Relaxed point defects in ScGe (Pnma)

Each is one defect in a periodic cell, named by the atoms that it adds and removes. Nearby atoms may have rearranged, and its site needn't be the most stable one. Unless it was free, the lattice is the bulk crystal's, which may come from another functional.

Ga in place of one Sc atom (GaGe24Sc23), relaxed in r2SCAN:
48
Lattice="7.4788 -3.753 -5.4271 14.9576 -7.5059 0 -7.4788 -7.5059 0" pbc="T T T"
Sc 8.847 -14.074 -4.756
Sc 16.315 -14.057 -4.766
Sc 8.834 -10.325 -4.765
Sc 16.312 -10.312 -4.755
Sc 8.836 -6.578 -4.756
Ge 3.384 -12.155 -4.682
Ge 3.379 -8.484 -4.697
Ge 10.889 -15.95 -4.625
Ge 10.895 -12.193 -4.633
Ge 18.365 -12.194 -4.609
Ga 1.207 -10.347 -4.611
Ge 10.89 -8.447 -4.607
Ge 7.152 -12.185 -3.543
Ge 14.635 -12.194 -3.534
Ge -0.347 -8.427 -3.48
Ge 7.149 -8.441 -3.537
Ge 14.629 -8.445 -3.533
Ge 7.114 -4.73 -3.469
Sc 12.577 -14.065 -3.407
Sc 5.126 -10.325 -3.381
Sc 12.579 -10.314 -3.372
Sc 5.064 -6.602 -3.388
Sc 12.567 -6.549 -3.367
Sc 5.059 -2.812 -3.356
Sc 2.351 -12.172 -2.102
Sc 9.893 -12.187 -2.057
Sc 2.348 -8.495 -2.114
Sc 9.879 -8.452 -2.05
Sc 2.394 -4.678 -2.051
Sc 9.886 -15.938 -2.048
Ge 7.842 -14.062 -1.91
Ge 7.828 -10.343 -1.88
Ge 15.307 -10.284 -1.875
Ge 0.353 -6.554 -1.895
Ge 7.814 -6.593 -1.876
Ge 0.28 -10.337 -1.802
Ge -3.354 -6.554 -0.879
Ge 4.069 -10.329 -0.844
Ge 11.588 -10.306 -0.81
Ge 4.052 -6.595 -0.849
Ge 11.549 -6.551 -0.829
Ge 4.083 -2.818 -0.799
Sc 6.132 -8.455 -0.66
Sc -1.346 -8.427 -0.671
Sc -1.321 -4.68 -0.669
Sc 6.105 -4.733 -0.663
Sc 6.157 -12.219 -0.643
Sc 13.638 -8.391 -0.644

Ga in place of one Ge atom (GaGe23Sc24), relaxed in r2SCAN:
48
Lattice="7.4788 -3.753 -5.4271 14.9576 -7.5059 0 -7.4788 -7.5059 0" pbc="T T T"
Sc 8.837 -14.07 -4.762
Sc 16.307 -14.07 -4.765
Sc 1.366 -10.318 -4.768
Sc 8.832 -10.323 -4.766
Sc 16.315 -10.313 -4.765
Sc 8.824 -6.567 -4.763
Ge 10.894 -15.944 -4.607
Ge 3.414 -12.2 -4.613
Ge 10.895 -12.193 -4.61
Ge 18.369 -12.198 -4.607
Ge 3.417 -8.438 -4.613
Ge 10.887 -8.44 -4.608
Ge 7.152 -12.198 -3.524
Ge 14.63 -12.187 -3.536
Ge -0.317 -8.461 -3.505
Ge 7.149 -8.447 -3.536
Ge 14.633 -8.438 -3.523
Ge 7.162 -4.668 -3.503
Sc 12.585 -14.068 -3.379
Sc 5.095 -10.32 -3.377
Sc 12.575 -10.316 -3.375
Sc 5.106 -6.566 -3.378
Sc 12.572 -6.567 -3.369
Sc 5.086 -2.813 -3.371
Sc 2.403 -12.198 -2.05
Sc 9.873 -12.193 -2.052
Sc 2.401 -8.438 -2.054
Sc 9.872 -15.948 -2.048
Sc 9.868 -8.44 -2.049
Sc 2.388 -4.688 -2.049
Ge 7.812 -14.07 -1.891
Ga 0.324 -10.318 -1.92
Ge 7.814 -10.318 -1.895
Ge 15.293 -10.318 -1.894
Ge 0.336 -6.571 -1.897
Ge 7.815 -6.559 -1.896
Ge 4.078 -10.316 -0.813
Ge 11.556 -10.318 -0.817
Ge -3.401 -6.564 -0.822
Ge 4.074 -6.564 -0.819
Ge 11.557 -6.567 -0.812
Ge 4.074 -2.814 -0.817
Sc 6.133 -12.189 -0.654
Sc -1.353 -8.436 -0.655
Sc 6.134 -8.438 -0.663
Sc 13.613 -8.446 -0.652
Sc -1.344 -4.691 -0.664
Sc 6.127 -4.694 -0.652
